Relaxed surfaces of SrSi4Y3 (Pmmn)

Miller indices refer to the conventional cell with roughly a = 4.3 Å, b = 3.8 Å, c = 21.6 Å. A slab's termination, or an adsorbate's site, needn't be the most stable one. Unless it was free, the lattice is the bulk crystal's, which may come from another functional.

A (001) slab (8 Si, 2 Sr and 6 Y atoms), relaxed in PBEsol:
16
Lattice="3.8363 0 0 0 4.3045 0 0 0 34.4801" pbc="T T F"
Sr 2.877 3.228 7.667
Si 0.959 1.076 8.751
Si 2.877 1.076 10.257
Y 0.959 3.228 10.877
Y 2.877 1.076 13.177
Si 0.959 3.228 13.837
Si 2.877 3.228 15.432
Y 0.959 1.076 16.09
Y 2.877 3.228 18.39
Si 0.959 1.076 19.048
Si 2.877 1.076 20.643
Y 0.959 3.228 21.303
Y 2.877 1.076 23.603
Si 0.959 3.228 24.224
Si 2.877 3.228 25.729
Sr 0.959 1.076 26.813

A (112) slab (32 Si, 8 Sr and 24 Y atoms), relaxed in PBEsol:
64
Lattice="5.766 0 0 -0.6611 22.3612 0 0 0 24.8867" pbc="T T F"
Sr 1.813 21.987 7.563
Si 4.73 21.119 7.74
Si 3.748 5.233 7.793
Si 2.197 10.545 7.876
Si 0.589 15.91 7.932
Y 0.846 5.842 8.018
Y 5.045 11.203 8.096
Y 3.439 16.573 8.137
Sr 5.275 2.364 8.258
Si 2.391 3.432 8.628
Y 3.671 8.022 8.646
Si 0.793 8.743 8.717
Y 2.067 13.401 8.722
Y 0.446 18.765 8.717
Si 4.956 14.121 8.795
Si 3.328 19.452 8.769
Si 1.125 4.418 10.529
Si 5.279 9.818 10.607
Si 2.08 20.518 10.566
Y 3.999 5.036 10.686
Si 3.678 15.234 10.676
Y 2.388 10.485 10.781
Y 0.777 15.892 10.848
Sr 4.942 21.539 10.767
Sr 2.707 1.578 11.173
Y 1.098 7.262 11.312
Y 5.278 12.688 11.383
Y 3.662 18.101 11.439
Si 5.592 2.56 11.467
Si 3.994 7.906 11.508
Si 2.393 13.328 11.579
Si 0.777 18.743 11.621
Si 4.328 3.618 13.266
Si 2.712 9.034 13.307
Y 1.443 4.26 13.448
Si 1.111 14.456 13.378
Si -0.487 19.801 13.42
Y -0.173 9.673 13.504
Y 4.007 15.099 13.575
Sr 2.398 20.784 13.714
Y 4.328 6.47 14.038
Sr 0.163 0.822 14.12
Y 2.716 11.876 14.106
Si 1.427 7.127 14.211
Y 1.106 17.325 14.2
Si 3.025 1.843 14.321
Si -0.174 12.543 14.28
Si 3.98 17.943 14.358
Si 1.777 2.909 16.118
Si 0.149 8.24 16.091
Y 4.659 3.597 16.169
Y 3.038 8.96 16.165
Si 4.312 13.618 16.17
Y 1.434 14.34 16.241
Si 2.714 18.929 16.258
Sr -0.17 19.997 16.629
Y 1.666 5.788 16.75
Y 0.06 11.158 16.791
Y 4.259 16.519 16.868
Si 4.516 6.451 16.955
Si 2.908 11.816 17.01
Si 0.375 1.242 17.147
Si 1.357 17.128 17.093
Sr 3.291 0.374 17.324

A (113) slab (32 Si, 8 Sr and 24 Y atoms), relaxed in PBEsol with the first 26 atoms held:
64
Lattice="5.766 0 0 1.8913 23.2601 0 0 0 25.888" pbc="T T F"
Si 4.609 12.067 10.946
Si 4.94 4.788 11.134
Y 1.726 12.676 11.188
Y 6.216 9.441 11.443
Si 3.002 17.437 11.54
Si 3.333 10.055 11.687
Y 5.885 18.051 11.783
Y 4.609 14.816 12.039
Si 7.161 22.704 12.092
Si 1.726 15.425 12.281
Sr 2.387 0.409 12.476
Y 3.002 20.189 12.633
Si 5.885 20.772 12.865
Si 3.663 5.662 13.023
Y 0.78 6.245 13.255
Sr 5.27 2.765 13.412
Si 2.057 11.009 13.607
Si 2.387 3.73 13.796
Y 4.94 11.618 13.849
Y 3.663 8.383 14.105
Si 6.216 16.379 14.201
Si 0.78 8.997 14.348
Y 3.333 16.993 14.445
Y 2.057 13.758 14.7
Si 4.609 21.646 14.754
Si 4.94 14.367 14.942
Si 3.078 7.861 7.734
Sr 4.586 5.106 7.882
Y 5.941 8.428 8.018
Si 1.521 13.074 8.31
Si 1.716 6.002 8.394
Y 4.373 13.702 8.599
Y 3.008 10.51 8.849
Si 5.682 18.399 8.899
Si 5.897 11.197 8.988
Y 2.77 19.049 9.195
Si 2.204 0.369 9.41
Y 1.401 15.816 9.438
Sr 5.051 1.266 9.461
Si 4.29 16.522 9.58
Y 5.561 21.167 10.012
Si 2.682 21.849 10.199
Si 6.217 6.743 10.368
Sr 2.052 3.786 10.576
Y 3.33 7.321 10.598
Y 6.219 19.112 15.29
Sr 7.497 22.648 15.312
Si 3.331 19.691 15.52
Si 1.101 4.585 15.689
Y 3.988 5.266 15.876
Si 5.258 9.912 16.308
Sr 2.607 1.907 16.427
Si 5.453 2.805 16.478
Y 2.381 10.618 16.45
Y 1.012 7.384 16.693
Si 3.652 15.237 16.9
Si 3.867 8.035 16.989
Y 6.541 15.924 17.039
Y 5.175 12.732 17.289
Si 2.067 20.431 17.494
Si 2.262 13.36 17.578
Y 3.607 18.006 17.87
Sr 4.963 21.328 18.006
Si 6.471 18.573 18.154

A (111) slab (32 Si, 8 Sr and 24 Y atoms), relaxed in PBEsol with the first 24 atoms held:
64
Lattice="5.766 0 0 2.5524 21.804 0 0 0 26.4927" pbc="T T F"
Si 1.111 4.159 11.278
Y 3.994 4.781 11.36
Y 1.111 7.062 11.662
Si 3.994 7.717 11.749
Si 5.27 19.706 11.893
Sr 8.153 20.736 12.03
Sr 2.718 1.445 12.363
Si 5.601 2.474 12.499
Si 6.877 14.463 12.643
Y 3.994 15.118 12.73
Y 6.877 17.399 13.032
Si 3.994 18.021 13.114
Si 2.718 9.111 13.378
Y 5.601 9.761 13.464
Y 2.718 12.044 13.767
Si 5.601 12.693 13.853
Si 4.324 3.783 14.117
Y 1.441 4.405 14.199
Y 4.324 6.686 14.502
Si 1.441 7.341 14.588
Si 2.718 19.33 14.732
Sr 5.601 20.359 14.869
Sr 0.165 1.068 15.202
Si 3.048 2.098 15.338
Si 2.217 9.847 7.812
Y 5.064 10.53 7.935
Y 2.172 12.751 8.225
Si 5.093 13.449 8.289
Si 3.742 4.563 8.46
Y 0.847 5.2 8.594
Sr 5.019 20.934 8.837
Y 3.678 7.436 8.898
Si 6.573 8.16 8.876
Si 7.938 20.051 9.062
Sr 5.273 1.82 9.312
Si 2.392 2.9 9.551
Si 3.668 14.798 9.748
Y 6.534 15.497 9.97
Y 3.639 17.786 10.23
Si 6.528 18.475 10.218
Si 5.285 9.467 10.594
Y 2.385 10.158 10.691
Y 5.265 12.396 10.981
Si 2.395 13.085 11.066
Si 4.316 14.083 15.43
Y 7.22 14.773 15.519
Y 4.318 17.027 15.86
Si 7.183 17.677 15.947
Y 3.067 9.389 16.244
Si 5.938 8.679 16.282
Y 5.944 11.672 16.525
Si 3.045 12.356 16.734
Si 1.771 3.352 16.996
Y 4.657 4.054 16.994
Y 1.682 6.314 17.257
Si 4.537 7.012 17.378
Si 5.901 18.894 17.69
Sr 3.023 19.973 17.932
Si 0.364 1.793 18.176
Si 1.622 13.673 18.21
Y 4.553 14.367 18.285
Sr 3.283 0.898 18.384
Y 7.45 16.568 18.597
Si 4.545 17.21 18.751

A (111) slab (32 Si, 8 Sr and 24 Y atoms), relaxed in PBEsol with the first 24 atoms held:
64
Lattice="5.766 0 0 2.5524 21.804 0 0 0 26.6126" pbc="T T F"
Si 2.718 9.111 11.274
Y 5.601 9.761 11.361
Y 2.718 12.044 11.663
Si 5.601 12.693 11.749
Si 4.324 3.783 12.013
Y 1.441 4.405 12.095
Y 4.324 6.686 12.398
Si 1.441 7.341 12.484
Si 2.718 19.33 12.628
Sr 5.601 20.359 12.765
Sr 0.165 1.068 13.098
Si 3.048 2.098 13.234
Si 4.324 14.087 13.378
Y 7.207 14.742 13.465
Y 4.324 17.023 13.767
Si 7.207 17.645 13.85
Si 5.931 8.735 14.114
Y 3.048 9.384 14.2
Y 5.931 11.667 14.502
Si 3.048 12.317 14.588
Si 1.772 3.407 14.852
Y 4.655 4.029 14.935
Y 1.772 6.31 15.237
Si 4.655 6.964 15.324
Si 3.822 14.72 7.788
Y 6.654 15.407 7.902
Y 3.749 17.608 8.175
Si 6.646 18.273 8.192
Si 5.4 9.409 8.475
Y 2.486 10.095 8.6
Y 5.286 12.349 8.914
Si 2.41 13.071 8.887
Si 1.178 4.183 9.192
Y 4.05 4.819 9.323
Y 1.115 7.047 9.629
Si 4.003 7.76 9.592
Si 5.285 19.636 9.656
Sr 8.156 20.689 9.663
Sr 2.702 1.499 10.046
Si 5.593 2.522 10.295
Si 6.894 14.425 10.588
Y 3.984 15.115 10.68
Y 6.878 17.373 10.945
Si 4.008 18.026 11.027
Si 5.924 18.941 15.493
Sr 3.059 20.012 15.675
Sr 3.377 0.673 16.025
Si 0.472 1.761 16.112
Y 4.669 14.396 16.237
Si 1.778 13.669 16.278
Y 7.553 16.678 16.592
Si 4.661 17.333 16.793
Si 3.364 8.336 17
Y 6.255 9.059 16.967
Y 3.289 11.325 17.263
Si 6.135 12.018 17.382
Y 2.086 3.707 17.747
Si 4.966 3.009 17.768
Y 4.878 5.979 18
Si 1.968 6.675 18.116
Si 3.236 18.535 18.331
Sr 6.151 19.426 18.741
Si 3.549 1.475 18.97
Sr 0.705 0.474 19.106

A (110) slab (32 Si, 8 Sr and 24 Y atoms), relaxed in PBEsol:
64
Lattice="5.766 0 0 0 21.6151 0 0 0 26.8559" pbc="T T F"
Si 1.231 3.938 7.723
Y 4.09 4.595 7.804
Si 4.164 7.51 7.834
Y 1.23 6.813 7.852
Sr 2.745 1.277 8.842
Sr 5.684 20.104 8.755
Si 5.632 2.39 8.955
Si 2.748 8.988 9.144
Si 2.834 19.286 9.119
Y 2.812 11.98 9.225
Si 5.73 12.678 9.193
Y 5.625 9.699 9.264
Si 4.314 14.179 10.482
Si 1.415 17.895 10.492
Si 4.354 3.788 10.571
Y 1.456 4.444 10.579
Y 4.324 6.722 10.645
Y 1.421 14.9 10.615
Y 4.289 17.217 10.608
Si 1.471 7.418 10.655
Sr 0.155 1.231 11.875
Si 3.046 2.255 11.941
Si 0.173 8.984 12.037
Y 3.056 9.656 12.018
Y 0.159 11.94 12.004
Si 3.046 12.635 12.012
Si 0.168 19.351 11.987
Sr 3.037 20.394 11.962
Si 1.79 3.754 13.427
Y 4.667 4.402 13.449
Si 1.763 14.235 13.392
Y 4.646 14.895 13.373
Y 1.76 17.213 13.407
Si 4.637 17.861 13.429
Y 1.781 6.72 13.483
Si 4.664 7.38 13.464
Si 3.381 8.981 14.843
Y 3.371 11.959 14.838
Si 0.488 12.632 14.818
Sr 3.39 1.221 14.894
Si 0.494 2.264 14.869
Y 0.502 9.675 14.852
Si 3.381 19.36 14.915
Sr 0.506 20.384 14.981
Y 2.138 4.398 16.248
Y 5.006 6.715 16.241
Si 4.956 14.197 16.201
Y 2.103 14.893 16.211
Y 4.971 17.171 16.277
Si 2.074 17.827 16.285
Si 5.012 3.721 16.364
Si 2.113 7.436 16.374
Y 3.615 9.636 17.631
Y 0.802 11.916 17.592
Si 3.593 2.329 17.737
Si 0.697 8.937 17.663
Si 3.679 12.627 17.712
Si 0.795 19.225 17.9
Sr 3.682 20.338 18.014
Sr 0.743 1.511 18.101
Si 2.264 14.105 19.022
Y 5.197 14.802 19.004
Y 2.337 17.02 19.052
Si 5.197 17.677 19.133

A (111) slab (32 Si, 8 Sr and 24 Y atoms), relaxed in PBEsol:
64
Lattice="5.766 0 0 2.5524 21.804 0 0 0 26.4237" pbc="T T F"
Sr 2.16 2.909 7.193
Si 5.05 3.723 7.673
Si 6.375 15.161 8.151
Y 3.44 15.838 8.268
Y 6.293 18.037 8.555
Si 3.422 18.692 8.558
Si 2.19 9.886 8.749
Y 5.04 10.567 8.884
Si 4.965 13.513 9.24
Y 2.076 12.803 9.26
Si 3.634 4.607 9.353
Y 0.754 5.247 9.571
Y 3.664 7.498 9.819
Si 6.547 8.227 9.823
Si 7.836 20.042 10.027
Sr 4.94 21.084 10.049
Sr 5.243 1.837 10.188
Si 2.378 2.849 10.498
Si 3.686 14.849 10.959
Y 6.538 15.531 11.057
Y 3.671 17.791 11.324
Si 6.561 18.435 11.415
Si 5.27 9.506 11.552
Y 2.382 10.191 11.644
Y 5.276 12.438 11.983
Si 2.392 13.102 12.107
Si 1.085 4.078 12.188
Y 3.978 4.756 12.266
Y 1.098 7.06 12.577
Si 3.99 7.706 12.674
Si 5.285 19.79 13.003
Sr 8.154 20.78 13.081
Sr 2.717 1.4 13.342
Si 5.586 2.39 13.421
Si 6.881 14.474 13.749
Y 4.007 15.12 13.847
Y 6.893 17.424 14.157
Si 4.02 18.102 14.235
Si 2.713 9.079 14.317
Y 5.595 9.742 14.44
Y 2.723 11.99 14.78
Si 5.601 12.675 14.872
Si 4.31 3.745 15.009
Y 1.434 4.389 15.1
Y 4.333 6.65 15.367
Si 1.419 7.332 15.464
Si 2.727 19.331 15.925
Sr 5.628 20.343 16.236
Sr 0.165 1.097 16.374
Si 3.035 2.138 16.396
Si 4.324 13.953 16.601
Y 7.207 14.682 16.605
Y 4.35 16.933 16.852
Si 7.237 17.573 17.071
Si 5.906 8.667 17.183
Y 3.029 9.377 17.164
Y 5.83 11.613 17.539
Si 2.915 12.294 17.674
Si 1.683 3.488 17.866
Y 4.578 4.143 17.869
Y 1.665 6.342 18.156
Si 4.496 7.019 18.272
Si 5.821 18.457 18.751
Sr 2.945 19.271 19.23

A (110) slab (32 Si, 8 Sr and 24 Y atoms), relaxed in PBEsol with the first 32 atoms held:
64
Lattice="5.766 0 0 0 21.6151 0 0 0 25.4239" pbc="T T F"
Sr 2.718 1.267 10.564
Si 5.601 2.306 10.564
Si 2.718 9.001 10.564
Y 5.601 9.656 10.564
Y 2.718 11.959 10.564
Si 5.601 12.614 10.564
Si 2.718 19.309 10.564
Sr 5.601 20.348 10.564
Si 4.324 3.816 11.996
Y 1.441 4.444 11.996
Y 4.324 6.744 11.996
Si 1.441 7.405 11.996
Si 4.324 14.21 11.996
Y 1.441 14.871 11.996
Y 4.324 17.172 11.996
Si 1.441 17.799 11.996
Sr 0.165 1.267 13.428
Si 3.048 2.306 13.428
Si 0.165 9.001 13.428
Y 3.048 9.656 13.428
Y 0.165 11.959 13.428
Si 3.048 12.614 13.428
Si 0.165 19.309 13.428
Sr 3.048 20.348 13.428
Si 1.772 3.816 14.86
Y 4.655 4.444 14.86
Y 1.772 6.744 14.86
Si 4.655 7.405 14.86
Si 1.772 14.21 14.86
Y 4.655 14.871 14.86
Y 1.772 17.172 14.86
Si 4.655 17.799 14.86
Sr 5.377 1.374 7.424
Sr 2.494 20.241 7.424
Si 2.532 2.321 7.708
Si 5.415 19.294 7.708
Si 5.417 8.969 7.767
Y 2.497 9.684 7.802
Y 5.38 11.931 7.802
Si 2.534 12.646 7.767
Si 1.105 3.727 9.054
Si 3.997 7.449 9.061
Si 1.114 14.167 9.061
Si 3.988 17.888 9.054
Y 3.982 4.414 9.153
Y 1.102 6.723 9.196
Y 3.985 14.892 9.196
Y 1.099 17.201 9.153
Y 0.507 9.668 16.22
Y 3.39 11.947 16.22
Si 3.378 8.964 16.344
Si 0.495 12.651 16.344
Si 0.484 2.376 16.415
Si 3.367 19.24 16.415
Sr 3.377 1.324 16.544
Sr 0.494 20.291 16.544
Y 2.027 4.558 17.639
Y 4.893 6.777 17.639
Y 2.01 14.839 17.639
Y 4.91 17.057 17.639
Si 4.895 3.901 17.709
Si 1.961 7.483 17.663
Si 4.844 14.132 17.663
Si 2.012 17.714 17.709

A (123) slab (56 Si, 14 Sr and 42 Y atoms), relaxed in PBEsol:
112
Lattice="9.4252 0 0 -2.3704 22.245 0 0 0 27.771" pbc="T T F"
Y 2.569 15.86 7.758
Si 0.589 17.851 7.78
Sr 3.271 19.329 8.209
Y 4.475 10.756 8.297
Si 5.19 16.8 8.317
Si 2.594 12.962 8.411
Sr 8.345 0.471 8.542
Y 6.43 5.654 8.71
Si 7.116 11.694 8.808
Si 4.543 7.83 8.905
Y 5.26 14.024 9.153
Y -1.444 16.495 9.226
Si 6.549 2.885 9.284
Si -0.345 6.53 9.289
Si 1.555 1.46 9.533
Si 6.011 18.706 9.509
Y 7.22 8.857 9.666
Y 0.535 11.289 9.705
Sr -0.588 20.021 9.871
Si 1.356 17.278 9.967
Sr 4.455 0.767 10.13
Y -0.224 3.693 10.072
Si -1.394 13.555 10.05
Y 2.501 6.072 10.175
Si 0.564 8.357 10.547
Si 3.315 12.083 10.519
Y 1.388 14.461 10.752
Si 2.504 3.152 10.97
Si 5.269 6.874 10.992
Y 4.084 16.925 11.017
Si 2.127 19.225 11.236
Si 7.219 1.715 11.265
Y 3.346 9.229 11.257
Y 6.072 11.657 11.558
Si 6.861 17.813 11.635
Y 5.298 4.004 11.704
Si 4.122 14.078 11.803
Sr 4.862 20.514 11.766
Y 8.026 6.411 12.044
Si -0.591 12.534 12.152
Sr 0.567 0.892 12.349
Si 6.082 8.822 12.309
Y 6.873 14.946 12.416
Si 1.361 7.271 12.635
Y 0.185 17.4 12.642
Si 8.036 3.524 12.757
Y -0.6 9.672 12.911
Si -1.78 19.721 12.938
Si 3.326 2.108 13.006
Y 2.164 12.107 13.174
Y 1.364 4.392 13.402
Si 0.195 14.528 13.399
Si 2.932 18.296 13.361
Sr 0.996 20.945 13.61
Y 4.113 6.837 13.664
Si 2.149 9.242 13.898
Si 4.906 13.003 13.873
Y 2.942 15.408 14.107
Sr 6.059 1.3 14.161
Si 4.123 3.949 14.41
Si 6.86 7.717 14.372
Y 5.691 17.853 14.369
Y 4.891 10.138 14.597
Si 8.834 2.524 14.833
Si 3.729 20.137 14.765
Y 7.655 12.573 14.86
Si -0.981 18.721 15.014
Y 6.87 4.845 15.129
Si 5.694 14.974 15.136
Y 0.182 7.299 15.355
Sr 6.487 21.353 15.422
Si 0.972 13.423 15.462
Si 7.646 9.711 15.619
Y -0.971 15.834 15.727
Sr 2.193 1.731 16.005
Si 2.933 8.167 15.968
Si 0.194 4.432 16.136
Y 1.757 18.241 16.067
Y 0.982 10.588 16.213
Si 4.927 3.02 16.535
Y 3.709 13.016 16.514
Si -0.164 20.53 16.506
Y 2.971 5.32 16.754
Si 1.786 15.371 16.779
Si 4.55 19.093 16.801
Y 5.667 7.784 17.019
Si 6.491 13.888 17.224
Si 3.74 10.162 17.252
Y 4.554 16.173 17.596
Sr 2.6 21.478 17.641
Si 8.449 8.69 17.721
Y 7.279 18.552 17.699
Si 5.698 4.967 17.804
Sr 7.643 2.224 17.9
Y 6.52 10.956 18.066
Y -0.165 13.388 18.105
Si 5.499 20.785 18.238
Si 1.044 3.539 18.262
Y 8.499 5.75 18.545
Si 7.399 15.716 18.482
Si 0.505 19.36 18.487
Y 1.794 8.221 18.618
Si 2.512 14.415 18.866
Si -0.061 10.551 18.963
Y 0.625 16.591 19.061
Sr -1.29 21.774 19.229
Si 4.46 9.283 19.36
Si 1.865 5.445 19.454
Y 2.579 11.489 19.474
Sr 3.784 2.916 19.562
Si 6.466 4.394 19.991
Y 4.486 6.385 20.013
